Relaxed point defects in Ca2MgFeC4O12 (P-1)

Each is one defect in a periodic cell, named by the atoms that it adds and removes. Nearby atoms may have rearranged, and its site needn't be the most stable one. Unless it was free, the lattice is the bulk crystal's, which may come from another functional.

One O vacancy (C24Ca12Fe6Mg6O71, net moment 24 μB), relaxed in r2SCAN+U:
119
Lattice="-0.0347 8.2322 -7.4125 -9.7781 22.5273 -14.8055 -0.125 18.0803 0.0146" pbc="T T T"
C -9.834 33.332 -20.417
O -8.68 30.193 -20.184
O -8.727 36.203 -20.197
O -8.831 42.206 -20.207
Mg -9.809 29.653 -18.507
Ca -7.443 32.658 -18.526
O -8.163 28.686 -17.66
O -9.231 25.452 -17.642
O -9.246 31.467 -17.556
O -8.244 34.715 -17.571
O -9.327 37.512 -17.628
O -8.253 40.783 -17.646
C -7.363 23.179 -16.745
C -7.403 29.154 -16.737
C -7.463 35.22 -16.682
C -9.776 26.013 -16.623
O -6.159 26.096 -16.554
O -6.316 32.109 -16.565
C -9.875 38.06 -16.6
O -6.318 38.159 -16.523
C -9.479 31.987 -16.39
O -7.88 23.664 -15.67
O -9.032 26.514 -15.693
O -7.926 29.624 -15.656
O -9.149 38.564 -15.67
O -7.978 35.723 -15.61
Fe -7.674 31.592 -14.974
Ca -9.774 22.533 -14.81
Ca -4.957 22.526 -14.826
Fe -7.37 25.55 -14.822
Ca -5.002 28.564 -14.81
Ca -5.071 34.544 -14.78
Fe -7.448 37.581 -14.773
O -6.85 21.374 -13.957
O -7.05 33.382 -14.036
O -5.718 24.588 -13.934
O -6.866 27.412 -13.934
O -5.812 30.598 -13.935
O -5.708 36.618 -13.9
O -8.523 25.006 -13.081
O -8.629 31.033 -13.1
C -4.88 19.031 -12.954
C -4.992 25.079 -12.987
C -5.063 31.088 -13.025
O -8.601 37.047 -13.045
C -7.369 21.88 -12.891
C -7.411 27.903 -12.878
C -7.526 33.896 -12.948
O -3.824 21.939 -12.79
O -3.883 27.957 -12.763
O -3.887 33.953 -12.786
O -6.72 34.376 -12.069
O -5.472 19.589 -11.957
O -6.602 22.357 -11.98
O -5.543 25.615 -11.959
O -5.582 31.652 -11.985
O -6.672 28.37 -11.937
Ca -7.318 18.383 -11.125
Mg -4.958 21.404 -11.112
Ca -2.589 24.406 -11.077
Mg -5.007 27.439 -11.082
Ca -7.434 30.473 -11.116
Ca -2.618 30.453 -11.113
Mg -5.043 33.457 -11.131
O -4.332 17.203 -10.283
O -3.261 14.444 -10.247
O -3.31 20.472 -10.233
O -4.445 23.213 -10.222
O -3.357 26.488 -10.209
O -4.468 29.257 -10.211
O -6.05 14.896 -9.46
O -6.093 20.879 -9.442
O -6.156 26.937 -9.406
C -2.509 14.943 -9.333
C -4.853 17.759 -9.25
C -2.554 20.977 -9.329
C -2.6 26.967 -9.287
O -1.307 11.828 -9.15
C -5 23.775 -9.205
C -5.006 29.814 -9.188
O -1.413 23.851 -9.131
O -4.14 12.232 -8.273
O -3.042 15.453 -8.278
O -4.082 18.268 -8.341
O -3.075 21.471 -8.26
O -4.276 24.284 -8.276
O -3.129 27.453 -8.218
Fe -2.483 11.25 -7.377
Ca -0.106 14.261 -7.414
Fe -2.488 17.311 -7.367
Fe -2.556 23.311 -7.383
O -0.789 10.306 -6.542
O -1.981 13.14 -6.547
O -0.922 16.292 -6.463
O -2.018 19.185 -6.494
O -0.855 22.262 -6.511
O -2.031 25.164 -6.522
O -3.743 22.746 -5.686
O -3.565 10.71 -5.565
O -3.682 16.751 -5.647
C -0.157 16.813 -5.562
C -0.142 22.808 -5.591
C -2.512 13.635 -5.482
C -2.575 25.676 -5.47
C -2.568 19.665 -5.434
O -1.7 8.091 -4.563
O -0.595 11.354 -4.58
O -1.756 14.103 -4.555
O -0.706 23.381 -4.584
O -0.671 17.356 -4.522
O -1.831 20.122 -4.489
Mg -0.083 13.183 -3.708
Mg -0.153 19.194 -3.677
Ca -2.329 10.168 -3.551
O -1.195 6.665 -2.031
O -1.243 12.695 -2.045
O -1.286 18.681 -1.991
O -0.917 9.885 -1.408
Ca -0.128 11.961 -0.094
